Relaxed structures from a DFT study of interstitial H in a stack of monoclinic HfO2(001) between TaC(001) electrodes

They can include metastable forms and reference structures, such as a clean host or a free molecule. Learned potentials proposed many of the starting structures, and made any amorphous part.

A periodic cell (C65HHf60O120Ta65), relaxed in r2SCAN:
311
Lattice="11.465 0 0 0.1213 11.555 0 0.0955 0.932 28.1631" pbc="T T T"
Ta 11.356 0.51 0.032
C 10.874 2.757 0.022
C 3.83 3.595 0.003
C 1.211 5.41 0.007
Ta 3.37 5.772 0.045
C 10.078 7.198 0.002
Ta 5.165 8.608 0.041
Ta 9.763 9.419 0.021
C 9.152 0.1 0.064
Ta 4.236 1.376 0.068
Ta 8.78 2.379 0.083
Ta 1.599 3.191 0.084
Ta 6.078 3.98 0.085
Ta 7.937 6.7 0.061
Ta 0.857 7.627 0.071
C 4.855 10.743 0.086
Ta 7.107 11.249 0.09
Ta 10.501 5.03 0.204
Ta 5.615 6.283 2.143
C 11.342 0.532 2.224
Ta 2.074 0.952 2.213
C 4.287 1.406 2.223
Ta 6.518 1.873 2.189
C 8.712 2.313 2.245
C 1.65 3.188 2.23
Ta 3.878 3.622 2.239
C 6.064 4.081 2.244
C 10.495 4.986 2.249
C 3.45 5.858 2.218
C 7.859 6.76 2.217
C 0.832 7.643 2.237
Ta 3.034 8.095 2.224
C 5.253 8.532 2.211
Ta 7.485 8.961 2.173
C 9.673 9.426 2.223
Ta 0.406 9.886 2.23
C 2.625 10.3 2.209
C 7.051 11.193 2.236
Ta 10.898 2.702 2.253
Ta 8.228 4.564 2.268
Ta 1.297 5.429 2.268
Ta 10.088 7.259 2.258
Ta 4.827 10.751 2.26
Ta 9.283 11.607 2.254
C 2.077 0.978 4.445
Ta 4.306 1.411 4.441
C 6.495 1.867 4.44
Ta 1.636 3.211 4.448
C 3.861 3.643 4.439
Ta 6.075 4.103 4.441
C 8.287 4.542 4.444
Ta 3.46 5.884 4.447
C 5.655 6.314 4.439
Ta 7.85 6.774 4.445
C 3.035 8.087 4.437
Ta 2.609 10.296 4.448
C 4.829 10.752 4.447
C 9.251 11.654 4.449
Ta 11.343 0.553 4.458
Ta 8.687 2.316 4.454
C 10.915 2.761 4.475
Ta 10.499 4.986 4.457
C 1.237 5.422 4.466
C 10.078 7.207 4.484
Ta 0.827 7.632 4.491
Ta 5.258 8.532 4.457
C 7.461 8.978 4.453
Ta 9.67 9.418 4.475
C 0.415 9.87 4.45
Ta 7.045 11.187 4.452
C 4.279 1.423 6.644
C 8.701 2.324 6.644
Ta 3.832 3.656 6.639
C 6.061 4.096 6.643
Ta 8.291 4.555 6.621
Ta 3.056 8.082 6.645
Ta 4.823 10.743 6.642
C 7.04 11.205 6.649
Ta 9.257 11.641 6.644
C 11.343 0.546 6.671
Ta 2.091 1.005 6.677
Ta 6.47 1.877 6.692
Ta 10.928 2.76 6.731
C 1.659 3.208 6.689
C 10.495 4.991 6.696
Ta 1.241 5.409 6.676
C 3.446 5.872 6.689
Ta 5.671 6.315 6.727
C 7.863 6.759 6.665
Ta 10.027 7.222 6.729
C 0.813 7.652 6.694
C 5.251 8.538 6.69
Ta 7.465 8.984 6.748
C 9.671 9.44 6.68
Ta 0.409 9.901 6.672
C 2.615 10.318 6.665
Ta 11.345 0.607 8.841
Ta 4.272 1.368 8.806
Ta 8.673 2.338 8.792
C 3.852 3.638 8.835
Ta 6.019 4.023 8.8
C 8.267 4.53 8.803
Ta 7.873 6.609 8.846
Ta 0.837 7.636 8.842
Ta 5.194 8.618 8.844
Ta 9.749 9.558 8.84
Ta 2.573 10.283 8.823
Ta 7.049 11.292 8.799
C 2.119 0.998 8.933
C 6.469 1.884 8.924
Ta 1.706 3.256 8.885
Ta 10.519 4.952 8.864
Ta 3.412 5.891 8.881
C 3.018 8.091 8.876
C 0.42 9.908 8.924
C 4.825 10.742 8.903
C 9.274 11.697 8.866
C 1.234 5.426 8.964
C 5.656 6.282 8.982
C 10.006 7.168 9.035
C 7.506 9.067 8.978
C 10.873 2.785 9.065
H 2.271 10.693 10.728
O 4.375 1.469 10.932
O 8.419 2.485 10.919
O 7.817 6.439 10.933
O 0.254 7.674 10.938
O 0.263 0.829 10.989
O 1.799 2.98 11.047
O 3.716 5.593 11.029
O 5.772 8.43 10.96
O 9.698 9.838 11.036
O 7.057 11.405 11.033
Hf 6.405 1.891 11.127
O 6.044 4.007 11.108
O 10.33 4.881 11.239
Hf 5.768 6.029 11.16
Hf 7.609 9.497 11.188
Hf 10.271 2.766 11.398
Hf 9.802 6.831 11.411
O 3.137 8.357 11.387
Hf 2.486 0.962 11.471
Hf 11.021 10.902 12.065
Hf 2.723 4.307 12.242
Hf 1.573 7.838 12.321
O 9.775 0.967 12.438
O 8.523 8.213 12.535
Hf 4.571 9.069 12.459
O 3.658 10.859 12.64
O 1.695 5.928 12.788
O 3.263 2.432 13.198
O 5.489 7.16 13.192
O 0.849 9.557 13.168
O 6.5 9.766 13.318
O 1.425 0.563 13.375
O 6.053 1.523 13.526
O 9.362 3.131 13.485
O 11.034 7.21 13.511
O 4.232 4.794 13.645
O 1.07 3.799 13.77
O 8.218 6.022 13.854
O 3.305 8.467 13.996
O 10.297 10.741 14.025
Hf 7.387 7.805 14.148
Hf 2.494 10.502 14.335
Hf 9.512 1.182 14.406
Hf 4.935 3.044 14.413
Hf 0.457 5.641 14.493
Hf 1.706 2.157 14.719
Hf 6.279 11.307 14.696
Hf 8.541 4.375 14.828
Hf 4.175 6.613 14.819
Hf 10.883 8.96 14.827
O 11.201 1.743 15.209
O 6.581 3.956 15.182
O 8.913 8.58 15.24
O 4.33 11.042 15.167
O 2.12 6.3 15.305
O 8.169 11.693 15.521
O 10.479 4.713 15.704
O 3.575 2.43 15.78
O 6.021 6.993 15.77
O 1.322 9.358 15.77
O 6.615 9.593 16.049
O 2.095 11.833 16.007
O 8.904 2.53 16.073
O 11.306 7.156 16.137
O 4.367 4.951 16.228
O 5.807 1.035 16.414
O 1.322 3.275 16.547
O 3.713 7.795 16.579
O 10.514 10.055 16.629
O 8.235 5.431 16.684
Hf 10.789 2.87 17.001
Hf 1.72 7.495 17.045
Hf 8.499 9.741 16.964
Hf 3.968 12.092 16.994
Hf 6.231 5.177 17.081
Hf 7.547 1.565 17.342
Hf 9.951 6.191 17.441
Hf 5.414 8.493 17.394
Hf 0.797 10.777 17.399
Hf 3.046 3.905 17.451
O 11.228 1.036 17.762
O 8.973 7.956 17.82
O 4.477 10.309 17.799
O 6.699 3.366 17.865
O 2.168 5.725 17.909
O 8.575 11.447 18.248
O 3.902 2.182 18.356
O 10.849 4.506 18.371
O 6.282 6.8 18.432
O 1.734 9.116 18.401
O 9.297 2.448 18.65
O 2.489 11.669 18.601
O 7.073 9.367 18.663
O 4.772 4.722 18.827
O 0.169 7.071 18.758
O 6.49 1.219 19.167
O 1.965 3.583 19.242
O 4.326 8.177 19.232
O 8.917 5.888 19.334
O 11.271 10.504 19.258
Hf 10.149 0.726 19.578
Hf 3.384 9.982 19.616
Hf 5.652 3.035 19.689
Hf 1.091 5.402 19.685
Hf 7.957 7.692 19.677
Hf 2.401 1.739 19.976
Hf 9.374 4.058 20.028
Hf 7.12 10.999 20.015
Hf 4.83 6.42 20.118
Hf 0.201 8.703 20.11
O 0.392 1.462 20.384
O 9.663 8.491 20.397
O 5.118 10.69 20.43
O 2.836 6.027 20.543
O 7.389 3.638 20.563
O 4.275 2.064 20.932
O 8.989 11.248 20.881
O 11.242 4.356 20.987
O 6.716 6.644 21.082
O 2.106 8.995 21.058
O 9.601 2.171 21.25
O 2.808 11.46 21.187
O 7.363 9.159 21.282
O 0.585 6.805 21.393
O 5.181 4.466 21.538
O 2.022 2.783 21.826
O 4.427 7.576 21.837
O 6.748 12.175 21.866
O 9.044 4.926 21.974
O 11.271 9.715 21.982
Hf 4.731 11.795 22.185
Hf 11.478 2.467 22.255
Hf 2.478 7.166 22.321
Hf 9.217 9.488 22.27
Hf 7.091 4.752 22.378
Hf 8.308 1.443 22.639
Hf 3.679 3.466 22.613
Hf 10.801 5.707 22.717
Hf 1.561 10.519 22.67
O 9.658 7.466 22.811
Hf 6.159 8.146 22.766
O 0.617 12.28 23.102
O 3.155 5.415 23.154
O 5.311 10.084 23.18
O 4.554 1.861 23.512
O 7.251 3.045 23.515
O 9.172 11.297 23.46
O 0.227 4.032 23.572
O 6.951 6.349 23.713
O 2.436 8.832 23.727
O 3.249 11.415 23.687
O 9.947 2.151 23.861
O 7.859 9.008 23.888
O 1.056 6.653 24.061
O 4.974 7.93 24.42
O 2.771 3.318 24.516
O 9.825 5.397 24.617
O 0.59 10.329 24.596
Hf 8.809 7.134 24.654
Hf 4.065 9.778 24.797
Hf 10.709 11.811 24.815
Hf 2.278 5.234 25.033
Hf 3.264 1.456 25.163
Hf 0.705 8.432 25.166
O 10.322 8.158 25.306
Hf 10.626 3.558 25.42
Hf 6.771 2.744 25.9
Hf 5.673 6.713 25.896
Hf 7.61 10.177 25.876
O 7.234 12.188 25.918
O 11.367 1.666 25.998
O 6.183 4.788 25.995
O 3.586 6.38 25.999
O 4.76 2.174 26.123
O 8.754 3.19 26.12
O 0.926 4.367 26.136
O 7.557 7.769 26.108
O 5.576 9.812 26.084
O 9.616 10.654 26.06
O 3.109 11.19 26.079
C 2.195 1.909 28.015
C 6.632 2.768 28.121
C 5.714 7.177 28.074
C 3.153 9.001 28.081
C 7.581 9.943 28.082
C 0.533 10.797 28.091
C 8.405 5.477 28.156
Ta 2.703 11.232 28.157

A periodic cell (C65HHf60O120Ta65), relaxed in r2SCAN:
311
Lattice="11.465 0 0 0.1213 11.555 0 0.0955 0.932 28.1631" pbc="T T T"
Ta 11.371 0.486 0.037
C 10.897 2.718 0.017
C 3.855 3.556 -0.002
C 1.235 5.372 0.001
Ta 3.39 5.715 0.043
Ta 5.182 8.56 0.031
Ta 9.785 9.392 0.015
C 9.178 0.063 0.06
Ta 4.264 1.346 0.073
Ta 8.796 2.338 0.09
Ta 1.62 3.147 0.086
Ta 6.102 3.959 0.082
Ta 7.969 6.659 0.056
Ta 0.877 7.584 0.06
C 4.879 10.709 0.085
Ta 7.13 11.21 0.086
Ta 10.527 4.985 0.201
Ta 5.644 6.252 2.133
C 11.37 0.491 2.23
Ta 2.098 0.922 2.212
C 4.313 1.363 2.222
Ta 6.554 1.819 2.194
Ta 10.916 2.666 2.243
C 1.675 3.145 2.235
Ta 3.898 3.59 2.236
C 6.093 4.036 2.237
C 10.521 4.941 2.249
C 3.477 5.815 2.211
C 7.888 6.719 2.207
C 0.858 7.6 2.227
Ta 3.053 8.037 2.218
C 5.28 8.489 2.199
Ta 7.518 8.937 2.152
C 9.702 9.387 2.216
Ta 0.432 9.842 2.238
C 2.651 10.258 2.208
C 7.076 11.151 2.237
C 8.739 2.27 2.253
Ta 8.263 4.509 2.266
Ta 1.321 5.378 2.256
Ta 10.118 7.209 2.252
Ta 4.849 10.696 2.251
Ta 9.309 11.579 2.251
C 2.113 0.933 4.446
Ta 4.319 1.37 4.435
C 6.525 1.823 4.445
Ta 1.654 3.159 4.445
C 3.89 3.591 4.441
Ta 6.112 4.055 4.428
C 8.315 4.495 4.444
Ta 3.492 5.823 4.426
C 5.684 6.263 4.426
Ta 7.882 6.724 4.439
C 3.068 8.032 4.419
Ta 5.293 8.481 4.442
C 7.49 8.931 4.436
C 4.861 10.705 4.435
Ta 7.051 11.139 4.448
Ta 11.398 0.518 4.456
Ta 8.736 2.271 4.454
C 10.943 2.711 4.494
Ta 10.525 4.923 4.454
C 1.265 5.37 4.459
C 10.107 7.157 4.471
Ta 0.849 7.574 4.479
Ta 9.689 9.378 4.465
C 0.447 9.828 4.465
Ta 2.669 10.256 4.463
C 9.282 11.608 4.455
C 4.316 1.376 6.649
Ta 3.898 3.616 6.645
C 6.096 4.044 6.64
Ta 8.281 4.503 6.625
C 7.895 6.711 6.649
Ta 3.057 7.982 6.622
C 5.292 8.481 6.649
Ta 4.897 10.698 6.624
C 7.08 11.167 6.637
C 11.385 0.487 6.697
Ta 2.126 0.976 6.681
Ta 6.514 1.844 6.692
C 8.732 2.27 6.661
C 1.689 3.154 6.692
C 10.515 4.934 6.696
Ta 1.303 5.347 6.676
C 3.476 5.808 6.667
Ta 5.671 6.249 6.714
Ta 10.088 7.197 6.701
C 0.846 7.589 6.667
Ta 7.544 8.943 6.728
C 9.703 9.393 6.653
Ta 0.404 9.83 6.664
C 2.663 10.253 6.665
Ta 9.295 11.585 6.662
Ta 10.931 2.684 6.783
Ta 2.759 10.165 8.712
Ta 4.259 1.316 8.817
Ta 8.737 2.27 8.814
Ta 6.061 3.996 8.809
C 8.297 4.493 8.822
Ta 10.517 4.894 8.831
Ta 7.913 6.592 8.817
Ta 0.839 7.464 8.802
C 3.061 7.999 8.832
Ta 5.293 8.536 8.791
Ta 9.676 9.524 8.811
Ta 7.021 11.242 8.788
Ta 11.436 0.59 8.855
C 2.163 0.923 8.934
C 6.497 1.847 8.922
Ta 1.705 3.223 8.888
C 3.878 3.584 8.851
Ta 3.453 5.851 8.872
C 0.449 9.828 8.897
C 4.854 10.692 8.909
C 9.304 11.645 8.898
C 1.264 5.365 8.985
C 5.688 6.239 8.97
C 10.04 7.12 8.999
C 7.512 8.997 8.972
C 10.915 2.729 9.177
H 0.841 9.75 9.926
O 4.397 1.462 10.936
O 7.831 6.533 10.921
O 0.299 7.718 10.888
O 8.395 2.443 10.966
O 3.728 5.694 11.045
O 5.692 8.4 10.954
O 9.688 9.672 11.009
O 0.874 11.705 10.973
Hf 6.403 1.877 11.12
O 1.738 2.969 11.116
O 6.051 4.004 11.123
Hf 5.803 6.03 11.136
O 7.077 11.379 11.051
Hf 7.547 9.453 11.164
O 2.926 8.811 11.263
Hf 10.159 3.032 11.439
O 10.304 5.067 11.365
Hf 9.805 7.011 11.384
Hf 2.53 1.07 11.603
Hf 10.93 10.877 12.044
Hf 2.694 4.393 12.213
Hf 1.56 7.953 12.315
O 10.255 1.204 12.427
Hf 4.503 9.129 12.404
O 8.444 8.268 12.588
O 3.611 10.951 12.62
O 1.694 6.025 12.769
O 3.251 2.509 13.178
O 5.42 7.239 13.213
O 0.775 9.653 13.178
O 6.389 9.822 13.3
O 1.475 0.661 13.485
O 6.018 1.562 13.53
O 9.202 3.178 13.474
O 11.02 7.325 13.473
O 4.188 4.844 13.64
O 1.053 3.889 13.771
O 8.101 6.097 13.918
O 3.209 8.486 13.883
O 10.139 10.801 13.96
Hf 7.297 7.898 14.196
Hf 9.516 1.283 14.357
Hf 4.916 3.099 14.402
Hf 2.462 10.581 14.358
Hf 0.418 5.733 14.459
Hf 1.685 2.256 14.748
Hf 6.254 11.361 14.692
Hf 4.133 6.654 14.812
Hf 10.832 9.045 14.825
Hf 8.484 4.46 14.859
O 11.172 1.817 15.214
O 6.537 4.003 15.206
O 4.298 11.076 15.162
O 2.077 6.352 15.3
O 8.888 8.625 15.252
O 8.142 11.775 15.494
O 10.45 4.785 15.681
O 3.563 2.487 15.774
O 5.971 7.031 15.792
O 1.288 9.428 15.757
O 6.601 9.61 16.018
O 2.076 11.893 16.047
O 8.889 2.583 16.066
O 11.271 7.231 16.115
O 4.326 5.011 16.231
O 5.781 1.06 16.419
O 3.669 7.886 16.53
O 1.296 3.326 16.573
O 10.483 10.139 16.607
O 8.204 5.467 16.722
Hf 3.825 0.577 17.007
Hf 10.754 2.92 17.012
Hf 1.687 7.544 17.036
Hf 8.475 9.784 16.965
Hf 6.189 5.214 17.098
Hf 7.529 1.603 17.327
Hf 9.932 6.245 17.442
Hf 5.381 8.529 17.392
Hf 0.777 10.831 17.407
Hf 3.024 3.953 17.463
O 11.207 1.089 17.764
O 8.959 8.008 17.822
O 4.459 10.348 17.798
O 6.664 3.394 17.856
O 2.151 5.78 17.906
O 8.557 11.49 18.241
O 3.877 2.22 18.355
O 10.829 4.555 18.366
O 6.259 6.842 18.438
O 1.707 9.159 18.393
O 9.273 2.493 18.645
O 7.046 9.408 18.65
O 2.472 11.701 18.616
O 0.144 7.113 18.744
O 4.754 4.757 18.823
O 6.473 1.251 19.163
O 4.29 8.2 19.213
O 1.954 3.628 19.253
O 8.909 5.937 19.34
O 11.243 10.543 19.255
Hf 10.124 0.768 19.578
Hf 3.363 10.013 19.62
Hf 5.635 3.062 19.69
Hf 1.071 5.444 19.685
Hf 7.933 7.73 19.679
Hf 2.385 1.774 19.983
Hf 9.357 4.101 20.03
Hf 7.098 11.034 20.016
Hf 4.812 6.454 20.122
Hf 0.181 8.741 20.109
O 0.376 1.494 20.377
O 9.645 8.527 20.391
O 5.1 10.71 20.427
O 7.373 3.68 20.543
O 2.821 6.056 20.538
O 4.264 2.084 20.93
O 8.97 11.287 20.884
O 11.232 4.383 20.984
O 6.699 6.675 21.083
O 2.089 9.022 21.052
O 9.584 2.202 21.243
O 2.795 11.486 21.192
O 7.348 9.185 21.276
O 0.57 6.831 21.383
O 5.168 4.483 21.535
O 2.011 2.797 21.833
O 4.409 7.605 21.831
O 6.73 12.19 21.863
O 9.033 4.943 21.975
O 11.258 9.732 21.982
Hf 4.715 11.807 22.193
Hf 11.464 2.481 22.254
Hf 2.463 7.181 22.321
Hf 9.204 9.496 22.272
Hf 7.081 4.754 22.38
Hf 8.305 1.44 22.631
Hf 3.671 3.477 22.618
Hf 10.799 5.718 22.716
Hf 1.555 10.532 22.673
O 9.648 7.472 22.797
Hf 6.148 8.156 22.769
O 3.136 5.428 23.145
O 0.603 12.289 23.088
O 5.297 10.09 23.176
O 4.539 1.867 23.511
O 7.249 3.045 23.491
O 9.161 11.295 23.461
O 0.225 4.04 23.569
O 6.938 6.347 23.713
O 2.428 8.837 23.723
O 3.238 11.42 23.696
O 9.942 2.153 23.854
O 7.846 9.003 23.881
O 1.041 6.662 24.053
O 4.967 7.925 24.419
O 2.783 3.331 24.524
O 9.824 5.395 24.614
Hf 8.805 7.128 24.645
O 0.595 10.343 24.596
Hf 4.064 9.775 24.804
Hf 10.704 11.812 24.813
Hf 2.267 5.239 25.031
Hf 3.254 1.458 25.177
Hf 0.696 8.44 25.158
O 10.311 8.168 25.285
Hf 10.63 3.55 25.423
Hf 6.782 2.719 25.918
Hf 5.681 6.688 25.883
Hf 7.623 10.156 25.882
O 7.254 12.169 25.925
O 11.385 1.657 25.988
O 6.2 4.764 25.992
O 3.603 6.348 25.995
O 4.771 2.14 26.119
O 8.768 3.165 26.12
O 0.93 4.353 26.133
O 7.563 7.75 26.103
O 5.587 9.806 26.073
O 9.634 10.64 26.056
O 3.115 11.18 26.085
C 2.218 1.873 28.013
C 6.648 2.74 28.123
C 5.733 7.14 28.061
C 3.174 8.968 28.072
C 7.602 9.907 28.076
C 0.556 10.764 28.103
C 8.424 5.443 28.154
C 10.2 8.092 28.155
Ta 2.722 11.209 28.154
